Relaxed structures from a DFT study of these cases:
- trichloro(cyclopentadienyl)hafnium adsorbed on a full inhibitor layer of acetic acid (bound by AcOH + OH* → C2H3O2* + H2O; 3.4 per nm²) on amorphous SiO2 with 4.1 OH per nm²
- the reaction [C2H3O2]* + HfCpCl3 → Cl* + [C2H3O2]Hf(C5H5)Cl2 (HfCpCl3 = trichloro(cyclopentadienyl)hafnium) at a full inhibitor layer of acetic acid (bound by AcOH + OH* → C2H3O2* + H2O; 3.4 per nm²) on amorphous SiO2 with 4.1 OH per nm²
- the reaction O-H* + HfCpCl3 → O-Hf(C5H5)Cl2* + HCl (HfCpCl3 = trichloro(cyclopentadienyl)hafnium) at a full inhibitor layer of acetic acid (bound by AcOH + OH* → C2H3O2* + H2O; 3.4 per nm²) on amorphous SiO2 with 4.1 OH per nm²
- the reaction O-H* + HfCpCl3 → O-HfCl3* + CpH (HfCpCl3 = trichloro(cyclopentadienyl)hafnium) at a full inhibitor layer of acetic acid (bound by AcOH + OH* → C2H3O2* + H2O; 3.4 per nm²) on amorphous SiO2 with 4.1 OH per nm²
- trichloro(cyclopentadienyl)hafnium adsorbed on a full inhibitor layer of acetic acid (bound by AcOH + OH* → C2H3O2* + H2O; 3.4 per nm²), less one molecule per cell, on amorphous SiO2 with 4.1 OH per nm²
- the reaction O-H* + HfCpCl3 → O-Hf(C5H5)Cl2* + HCl (HfCpCl3 = trichloro(cyclopentadienyl)hafnium) at a full inhibitor layer of acetic acid (bound by AcOH + OH* → C2H3O2* + H2O; 3.4 per nm²), less one molecule per cell, on amorphous SiO2 with 4.1 OH per nm²
- the reaction [C2H3O2]* + HfCpCl3 → Cl* + [C2H3O2]Hf(C5H5)Cl2 (HfCpCl3 = trichloro(cyclopentadienyl)hafnium) at a full inhibitor layer of acetic acid (bound by AcOH + OH* → C2H3O2* + H2O; 3.4 per nm²), less one molecule per cell, on amorphous SiO2 with 4.1 OH per nm²
- the reaction O-H* + HfCpCl3 → O-HfCl3* + CpH (HfCpCl3 = trichloro(cyclopentadienyl)hafnium) at a full inhibitor layer of acetic acid (bound by AcOH + OH* → C2H3O2* + H2O; 3.4 per nm²), less one molecule per cell, on amorphous SiO2 with 4.1 OH per nm²

They can include metastable forms and reference structures, such as a clean host or a free molecule. Learned potentials proposed many of the starting structures, and made any amorphous part.

A slab (C13Cl3H25HfO64Si29), relaxed in r2SCAN+rVV10 with the first 34 atoms held:
135
Lattice="12.0481 0 0 -0.1842 12.0409 0 0 0 27.5" pbc="T T F"
H 6.495 8.504 6
H 1.397 2.37 6.221
H 5.891 4.253 6.189
H 11.44 11.547 6.235
O 0.269 11.591 6.618
O 0.771 2.226 6.933
O 8.161 3.645 7.092
H 10.633 4.226 7.212
Si 6.606 3.958 7.436
Si 6.571 8.685 7.449
Si 0.771 0.764 7.654
O 7.192 10.182 7.743
H 2.94 4.14 7.884
Si 9.444 3.98 8.027
O 5.941 2.668 8.148
O 7.549 7.546 8.092
O 5.076 8.57 8.086
O 2.237 0.405 8.21
O 6.488 5.182 8.481
O 9.145 0.083 8.704
O 11.695 0.874 8.784
O 9.067 5.368 8.81
O 3.884 10.753 8.875
O 9.703 2.679 8.951
Si 7.654 6.183 8.968
Si 7.948 10.878 9
Si 3.326 0.06 9.347
Si 10.2 1.178 9.301
Si 4.285 9.267 9.312
O 8.806 9.659 9.647
O 2.968 8.441 9.835
O 6.863 11.426 10.101
O 5.329 9.28 10.562
O 2.308 11.819 10.685
Si 2.997 4.307 9.337
O 2.997 5.9 9.495
O 4.472 1.165 9.665
Si 5.355 2.523 9.66
O 4.366 3.747 9.986
O 1.786 3.622 10.173
O 7.326 6.453 10.52
Si 2.848 7.036 10.604
O 6.535 2.669 10.778
O 10.342 1.087 10.902
Si 9.212 9.475 11.209
O 1.418 6.81 11.346
O 10.705 10.006 11.421
O 11.744 3.259 11.606
O 4.13 7.055 11.611
Si 1.311 3.326 11.698
O 9.028 7.964 11.745
Si 7.116 11.478 11.714
O 9.065 3.158 11.775
Si 10.47 2.328 11.948
Si 4.981 8.421 11.934
O 7.908 0.882 12.033
Si 7.611 2.46 11.968
Si 7.685 7.074 11.96
Si 2.013 0.314 12.124
O 8.211 10.374 12.095
O 2.013 1.948 12.222
O 0.308 11.888 12.295
O 6.43 7.967 12.486
O 1.714 4.585 12.682
Si 11.471 10.615 12.703
Si 1.181 6.125 12.803
O 5.91 11.266 12.778
O 4.004 9.275 12.894
O 7.972 5.908 13.03
O 0.414 9.406 13.127
O 2.743 11.626 13.24
O 10.755 1.748 13.417
O 11.713 6.099 13.415
O 7.08 2.829 13.469
O 1.906 7.182 13.82
O 10.42 11.168 13.818
H 5.57 4.698 13.953
H 5.302 6.437 14.039
Si 3.36 10.309 13.971
Si 1.14 8.561 14.3
Si 5.915 11.347 14.424
Si 10.288 0.606 14.46
O 9.259 4.136 14.549
Si 8.568 5.586 14.498
C 5.223 5.506 14.597
O 8.714 0.947 14.694
H 3.744 1.736 14.749
Si 7.411 1.875 14.754
H 10.186 3.956 14.841
O 6.184 0.845 14.878
H 4.187 5.348 14.886
O 9.656 6.734 14.905
Si 11.256 6.652 14.893
O 2.265 9.54 14.893
O 4.514 10.803 14.965
O 7.164 10.532 15.103
H 2.529 2.902 15.197
O -0.092 8.073 15.24
O 6.289 8.466 15.253
O 11.705 3.586 15.476
H 1.52 0.443 15.563
C 3.128 2.071 15.592
O 7.413 5.664 15.642
C 7.142 9.248 15.58
C 6.062 5.623 15.826
O 10.987 0.66 15.897
C 2.285 0.956 16.126
O 7.302 2.794 16.137
O 11.828 5.718 16.123
H 9.216 9.269 16.055
C 0.141 4.427 16.206
C 8.267 8.996 16.52
C 3.983 2.451 16.76
H 4.702 3.257 16.751
H 8.274 7.956 16.825
O 5.632 5.663 16.945
H 2.077 4.737 16.985
O 9.278 2.479 17.106
C 8.121 2.905 17.162
C 1.165 4.195 17.252
C 2.64 0.708 17.403
H 1.374 3.137 17.362
H 8.147 9.646 17.389
Hf 10.426 0.692 17.76
C 3.695 1.638 17.795
H 2.033 11.987 18.044
H 7.085 4.504 18.085
H 0.818 4.616 18.195
Cl 11.249 10.674 18.284
Cl 8.241 0.014 18.396
C 7.542 3.549 18.356
H 6.73 2.907 18.71
H 4.153 1.662 18.775
H 8.295 3.658 19.13
Cl 11.548 2.048 19.303

A slab (C8Cl3H19HfO64Si29), relaxed in r2SCAN+rVV10 with the first 34 atoms held:
124
Lattice="12.0481 0 0 -0.1842 12.0409 0 0 0 27.5" pbc="T T F"
H 6.495 8.504 6
H 1.397 2.37 6.221
H 5.891 4.253 6.189
H 11.44 11.547 6.235
O 0.269 11.591 6.618
O 0.771 2.226 6.933
O 8.161 3.645 7.092
H 10.633 4.226 7.212
Si 6.606 3.958 7.436
Si 6.571 8.685 7.449
Si 0.771 0.764 7.654
O 7.192 10.182 7.743
H 2.94 4.14 7.884
Si 9.444 3.98 8.027
O 5.941 2.668 8.148
O 7.549 7.546 8.092
O 5.076 8.57 8.086
O 2.237 0.405 8.21
O 6.488 5.182 8.481
O 9.145 0.083 8.704
O 11.695 0.874 8.784
O 9.067 5.368 8.81
O 3.884 10.753 8.875
O 9.703 2.679 8.951
Si 7.654 6.183 8.968
Si 7.948 10.878 9
Si 3.326 0.06 9.347
Si 10.2 1.178 9.301
Si 4.285 9.267 9.312
O 8.806 9.659 9.647
O 2.968 8.441 9.835
O 6.863 11.426 10.101
O 5.329 9.28 10.562
O 2.308 11.819 10.685
Si 3.005 4.298 9.331
O 3.009 5.894 9.471
O 4.47 1.165 9.661
Si 5.355 2.519 9.659
O 4.373 3.747 9.987
O 1.797 3.602 10.159
O 7.315 6.449 10.52
Si 2.857 7.026 10.58
O 6.528 2.649 10.78
O 10.343 1.091 10.901
Si 9.202 9.474 11.216
O 1.414 6.794 11.296
O 10.687 9.996 11.49
O 11.729 3.277 11.561
O 4.132 7.042 11.594
O 9.045 3.166 11.746
Si 1.295 3.305 11.674
O 9.019 7.959 11.734
Si 7.108 11.479 11.715
Si 10.456 2.351 11.928
Si 4.975 8.411 11.925
O 7.914 0.875 12.046
Si 7.605 2.453 11.97
Si 7.672 7.083 11.954
Si 2.001 0.281 12.136
O 8.184 10.359 12.098
O 1.959 1.916 12.217
O 0.324 11.792 12.34
O 6.419 7.97 12.49
O 1.71 4.565 12.656
Si 1.19 6.111 12.75
Si 11.422 10.589 12.803
O 5.889 11.28 12.769
O 3.996 9.257 12.888
O 7.959 5.938 13.045
O 0.243 9.322 13.331
O 2.743 11.606 13.258
O 10.753 1.79 13.396
O 11.726 6.099 13.364
O 7.074 2.826 13.468
O 1.943 7.161 13.754
H 5.678 4.896 13.891
O 10.389 11.219 13.887
Si 3.358 10.282 13.973
H 5.274 6.574 14.26
O 9.313 4.207 14.414
Si 1.148 8.472 14.363
Si 5.903 11.359 14.414
Si 10.317 0.685 14.5
Si 8.568 5.636 14.502
O 8.734 0.997 14.736
C 5.277 5.559 14.657
Si 7.402 1.88 14.76
O 6.169 0.853 14.883
H 4.263 5.267 14.914
Si 11.27 6.514 14.878
O 9.687 6.766 14.907
O 2.275 9.486 14.892
O 4.52 10.77 14.963
O 7.177 10.581 15.08
H 9.666 3.823 15.233
O 6.438 8.473 15.32
O 0.083 7.79 15.402
C 7.235 9.325 15.613
O 7.471 5.666 15.701
O 11.127 0.875 15.847
O 11.532 5.226 15.887
C 6.118 5.556 15.891
H 2.079 5.845 15.902
H 9.305 9.449 16.056
O 7.314 2.783 16.152
C 0.483 4.477 16.326
O 0.281 3.284 16.493
C 8.373 9.196 16.565
C 1.768 5.132 16.666
O 9.432 2.879 16.805
H 2.537 4.388 16.848
O 5.696 5.473 17.009
H 8.416 8.187 16.963
C 8.233 2.952 17.094
H 8.253 9.925 17.369
Hf 11.276 1.704 17.647
H 1.6 5.702 17.586
Cl 1.19 0.61 18.288
H 7.063 4.145 18.341
C 7.699 3.259 18.432
Cl 9.63 0.33 18.659
H 7.06 2.434 18.752
H 8.509 3.415 19.138
Cl 11.285 3.48 19.29

A slab (C8H20O64Si29), relaxed in r2SCAN+rVV10 with the first 34 atoms held:
121
Lattice="12.0481 0 0 -0.1842 12.0409 0 0 0 27.5" pbc="T T F"
H 6.495 8.504 6
H 1.397 2.37 6.221
H 5.891 4.253 6.189
H 11.44 11.547 6.235
O 0.269 11.591 6.618
O 0.771 2.226 6.933
O 8.161 3.645 7.092
H 10.633 4.226 7.212
Si 6.606 3.958 7.436
Si 6.571 8.685 7.449
Si 0.771 0.764 7.654
O 7.192 10.182 7.743
H 2.94 4.14 7.884
Si 9.444 3.98 8.027
O 5.941 2.668 8.148
O 7.549 7.546 8.092
O 5.076 8.57 8.086
O 2.237 0.405 8.21
O 6.488 5.182 8.481
O 9.145 0.083 8.704
O 11.695 0.874 8.784
O 9.067 5.368 8.81
O 3.884 10.753 8.875
O 9.703 2.679 8.951
Si 7.654 6.183 8.968
Si 7.948 10.878 9
Si 3.326 0.06 9.347
Si 10.2 1.178 9.301
Si 4.285 9.267 9.312
O 8.806 9.659 9.647
O 2.968 8.441 9.835
O 6.863 11.426 10.101
O 5.329 9.28 10.562
O 2.308 11.819 10.685
Si 3.001 4.298 9.327
O 3.005 5.893 9.468
O 4.471 1.164 9.661
Si 5.351 2.522 9.656
O 4.369 3.748 9.988
O 1.789 3.575 10.127
O 7.315 6.46 10.522
Si 2.844 7.023 10.581
O 6.539 2.66 10.76
O 10.339 1.101 10.905
Si 9.201 9.483 11.218
O 1.41 6.778 11.296
O 10.686 10.011 11.492
O 11.741 3.28 11.568
O 4.134 7.039 11.584
Si 1.312 3.312 11.657
O 9.008 7.972 11.743
Si 7.105 11.49 11.712
O 9.047 3.18 11.756
Si 10.46 2.368 11.925
Si 4.97 8.406 11.92
Si 7.599 2.472 11.961
Si 7.669 7.084 11.963
Si 2.004 0.29 12.133
O 7.898 0.892 12.051
O 8.194 10.383 12.093
O 1.969 1.921 12.206
O 0.321 11.814 12.348
O 6.408 7.961 12.521
O 1.762 4.569 12.603
Si 1.226 6.102 12.774
Si 11.417 10.609 12.803
O 5.881 11.268 12.753
O 3.998 9.257 12.888
O 7.971 5.933 13.046
O 2.748 11.615 13.255
O 10.735 1.818 13.41
O 7.044 2.865 13.442
O 11.759 6.067 13.379
O 0.223 9.357 13.36
O 1.966 7.234 13.691
O 10.376 11.256 13.881
Si 3.353 10.284 13.966
H 5.609 4.782 14.079
H 5.175 6.471 14.262
Si 1.15 8.479 14.358
Si 5.891 11.381 14.393
Si 10.245 0.706 14.472
Si 8.554 5.698 14.531
O 9.203 4.22 14.568
O 8.676 1.039 14.729
Si 7.333 1.926 14.746
O 6.107 0.887 14.81
C 5.216 5.515 14.787
Si 11.303 6.487 14.892
O 9.721 6.785 14.879
O 2.266 9.513 14.894
O 7.153 10.48 14.946
O 4.529 10.752 14.956
H 4.217 5.235 15.114
H 9.503 3.876 15.428
O 0.1 7.787 15.397
O 1.628 5.006 15.466
O 7.433 5.936 15.691
H 9.462 9.592 15.725
O 11.021 0.822 15.885
O 11.516 5.252 15.986
C 6.119 5.645 15.969
O 7.211 2.813 16.128
C 0.684 4.669 16.139
C 7.644 10.572 16.221
H 8.231 8.542 16.396
H 10.595 1.43 16.505
C 8.679 9.534 16.485
H 0.542 2.636 16.64
O 9.278 2.908 16.994
O 7.257 11.41 16.994
O 5.782 5.559 17.115
C 8.071 2.899 17.162
C 0.703 3.585 17.161
H 9.098 9.669 17.478
H 1.687 3.548 17.623
H 11.963 3.71 17.899
H 6.733 3.898 18.433
C 7.385 3.021 18.471
H 6.748 2.145 18.617
H 8.111 3.108 19.273

A slab (C13Cl3H25HfO64Si29), relaxed in r2SCAN+rVV10 with the first 34 atoms held:
135
Lattice="12.0481 0 0 -0.1842 12.0409 0 0 0 27.5" pbc="T T F"
H 6.495 8.504 6
H 1.397 2.37 6.221
H 5.891 4.253 6.189
H 11.44 11.547 6.235
O 0.269 11.591 6.618
O 0.771 2.226 6.933
O 8.161 3.645 7.092
H 10.633 4.226 7.212
Si 6.606 3.958 7.436
Si 6.571 8.685 7.449
Si 0.771 0.764 7.654
O 7.192 10.182 7.743
H 2.94 4.14 7.884
Si 9.444 3.98 8.027
O 5.941 2.668 8.148
O 7.549 7.546 8.092
O 5.076 8.57 8.086
O 2.237 0.405 8.21
O 6.488 5.182 8.481
O 9.145 0.083 8.704
O 11.695 0.874 8.784
O 9.067 5.368 8.81
O 3.884 10.753 8.875
O 9.703 2.679 8.951
Si 7.654 6.183 8.968
Si 7.948 10.878 9
Si 3.326 0.06 9.347
Si 10.2 1.178 9.301
Si 4.285 9.267 9.312
O 8.806 9.659 9.647
O 2.968 8.441 9.835
O 6.863 11.426 10.101
O 5.329 9.28 10.562
O 2.308 11.819 10.685
Si 2.999 4.294 9.325
O 3.01 5.89 9.456
O 4.472 1.162 9.662
Si 5.352 2.521 9.656
O 4.364 3.742 9.989
O 1.783 3.579 10.127
O 7.319 6.452 10.529
Si 2.847 7.018 10.569
O 6.539 2.657 10.76
O 10.344 1.107 10.907
Si 9.202 9.484 11.218
O 1.409 6.766 11.278
O 10.688 10.009 11.496
O 11.74 3.283 11.59
O 4.134 7.031 11.574
Si 1.312 3.311 11.658
O 9.001 7.974 11.743
Si 7.109 11.492 11.71
O 9.043 3.184 11.772
Si 10.455 2.368 11.934
Si 4.964 8.401 11.914
Si 7.594 2.472 11.968
Si 7.66 7.091 11.968
Si 2.009 0.288 12.135
O 7.905 0.892 12.053
O 8.197 10.386 12.092
O 1.963 1.919 12.207
O 0.336 11.792 12.374
O 6.396 7.963 12.524
O 1.782 4.565 12.604
O 5.882 11.272 12.745
Si 1.244 6.101 12.76
Si 11.415 10.594 12.817
O 3.974 9.259 12.854
O 7.957 5.966 13.084
O 2.776 11.638 13.251
O 10.715 1.814 13.421
O 7.032 2.855 13.446
O 11.796 6.042 13.398
O 0.198 9.327 13.377
O 1.987 7.235 13.667
Si 3.36 10.288 13.941
O 10.368 11.251 13.884
H 4.761 6.019 14.061
H 3.527 4.798 14.417
Si 1.175 8.473 14.352
Si 5.904 11.361 14.386
Si 10.224 0.696 14.478
O 9.165 4.276 14.625
Si 8.596 5.781 14.55
O 6.111 0.858 14.834
O 8.66 1.04 14.759
Si 7.313 1.926 14.755
H 5.209 4.463 14.83
C 4.458 5.246 14.762
O 9.79 6.857 14.814
Si 11.354 6.49 14.905
O 2.263 9.539 14.873
O 7.203 10.48 14.899
O 4.546 10.714 14.938
O 0.173 7.766 15.428
H 9.471 3.937 15.486
O 1.562 5.024 15.551
H 8.968 8.93 15.757
O 10.986 0.799 15.901
O 11.45 5.253 16.015
Cl 7.278 6.198 16.042
O 7.155 2.816 16.126
C 4.211 5.82 16.106
C 0.599 4.636 16.174
O 3.872 7.067 16.249
C 7.495 10.418 16.231
H 10.564 1.416 16.515
H 0.384 2.582 16.471
C 8.758 9.679 16.515
H 9.58 10.401 16.511
H 4.001 9.721 16.906
O 9.203 2.933 17.029
C 0.58 3.466 17.084
O 6.79 10.949 17.052
C 7.992 2.971 17.166
O 4.326 5.148 17.165
H 1.56 3.352 17.54
H 1.516 8.873 17.516
H 8.701 9.233 17.505
H 11.848 3.551 17.836
C 3.658 9.398 17.874
C 2.351 8.948 18.196
H 6.575 4.038 18.312
C 7.276 3.211 18.44
Hf 3.816 6.974 18.369
H 6.679 2.327 18.676
C 4.447 9.305 19.035
H 5.496 9.547 19.1
H 7.978 3.422 19.24
Cl 2.161 5.538 19.289
Cl 5.923 6.527 19.381
C 2.335 8.608 19.569
H 1.492 8.214 20.112
C 3.634 8.8 20.082
H 3.959 8.588 21.089

A slab (C6ClH17O62Si29), relaxed in r2SCAN+rVV10 with the first 34 atoms held:
115
Lattice="12.0481 0 0 -0.1842 12.0409 0 0 0 27.5" pbc="T T F"
H 6.495 8.504 6
H 1.397 2.37 6.221
H 5.891 4.253 6.189
H 11.44 11.547 6.235
O 0.269 11.591 6.618
O 0.771 2.226 6.933
O 8.161 3.645 7.092
H 10.633 4.226 7.212
Si 6.606 3.958 7.436
Si 6.571 8.685 7.449
Si 0.771 0.764 7.654
O 7.192 10.182 7.743
H 2.94 4.14 7.884
Si 9.444 3.98 8.027
O 5.941 2.668 8.148
O 7.549 7.546 8.092
O 5.076 8.57 8.086
O 2.237 0.405 8.21
O 6.488 5.182 8.481
O 9.145 0.083 8.704
O 11.695 0.874 8.784
O 9.067 5.368 8.81
O 3.884 10.753 8.875
O 9.703 2.679 8.951
Si 7.654 6.183 8.968
Si 7.948 10.878 9
Si 3.326 0.06 9.347
Si 10.2 1.178 9.301
Si 4.285 9.267 9.312
O 8.806 9.659 9.647
O 2.968 8.441 9.835
O 6.863 11.426 10.101
O 5.329 9.28 10.562
O 2.308 11.819 10.685
Si 2.998 4.299 9.325
O 3 5.894 9.464
O 4.471 1.164 9.664
Si 5.349 2.525 9.655
O 4.365 3.748 9.985
O 1.787 3.579 10.13
O 7.319 6.461 10.521
Si 2.846 7.022 10.579
O 6.537 2.669 10.757
O 10.335 1.103 10.907
Si 9.207 9.491 11.216
O 1.411 6.775 11.296
O 10.693 10.017 11.492
O 11.74 3.28 11.569
O 4.136 7.036 11.578
Si 1.312 3.313 11.659
O 9.01 7.982 11.742
Si 7.108 11.494 11.71
O 9.044 3.187 11.761
Si 10.455 2.372 11.922
Si 4.974 8.398 11.922
Si 7.591 2.485 11.964
Si 7.674 7.09 11.958
Si 2.009 0.29 12.135
O 7.883 0.901 12.057
O 8.208 10.4 12.093
O 1.968 1.921 12.208
O 0.328 11.812 12.362
O 6.413 7.958 12.521
O 1.757 4.567 12.611
Si 1.231 6.103 12.775
Si 11.417 10.611 12.809
O 5.887 11.253 12.751
O 3.995 9.254 12.881
O 8.013 5.937 13.031
O 2.759 11.618 13.255
O 10.725 1.83 13.411
O 7.045 2.885 13.445
O 11.766 6.061 13.393
O 0.208 9.354 13.377
O 1.964 7.235 13.694
O 10.372 11.265 13.883
Si 3.359 10.281 13.961
Si 1.152 8.481 14.363
Si 5.889 11.382 14.387
Si 10.234 0.714 14.467
Si 8.551 5.734 14.532
O 9.146 4.24 14.643
O 8.665 1.047 14.733
Si 7.318 1.934 14.736
O 6.094 0.891 14.789
Si 11.318 6.488 14.903
O 9.735 6.8 14.888
O 2.268 9.518 14.893
O 7.172 10.514 14.959
O 4.537 10.739 14.955
O 0.117 7.782 15.415
H 9.469 3.924 15.504
O 1.626 5.008 15.529
Cl 7.042 6.104 15.848
H 8.867 8.917 15.794
O 10.998 0.829 15.889
O 11.499 5.249 15.997
O 7.197 2.762 16.157
C 0.665 4.658 16.166
C 7.64 10.632 16.231
H 9.717 10.335 16.422
H 10.568 1.448 16.496
C 8.805 9.737 16.503
H 0.511 2.615 16.62
O 9.255 2.872 17.04
O 7.165 11.41 17.021
C 8.048 2.789 17.188
C 0.649 3.552 17.165
H 8.741 9.37 17.525
H 1.615 3.504 17.663
H 11.884 3.659 17.877
C 7.359 2.723 18.505
H 6.545 3.448 18.528
H 6.916 1.728 18.597
H 8.062 2.898 19.313

A molecule (C7Cl2H8HfO2), relaxed in r2SCAN+rVV10:
20
C7Cl2H8HfO2
C 3.166 1.037 -1.563
C 2.094 0.343 -0.805
O 2.274 -0.725 -0.18
O 0.898 0.851 -0.782
H 3.228 2.075 -1.236
H 2.896 1.05 -2.62
H 4.117 0.533 -1.428
Hf 0.088 -0.703 0.417
C -1.659 0.765 1.414
C -1.757 0.928 0.016
C -2.171 -0.303 -0.541
C -2.369 -1.218 0.524
C -2.049 -0.562 1.727
H -1.329 1.51 2.123
H -1.495 1.815 -0.538
H -2.303 -0.516 -1.591
H -2.665 -2.249 0.421
H -2.056 -1 2.712
Cl 1.001 -0.826 2.593
Cl 0.089 -2.805 -0.661
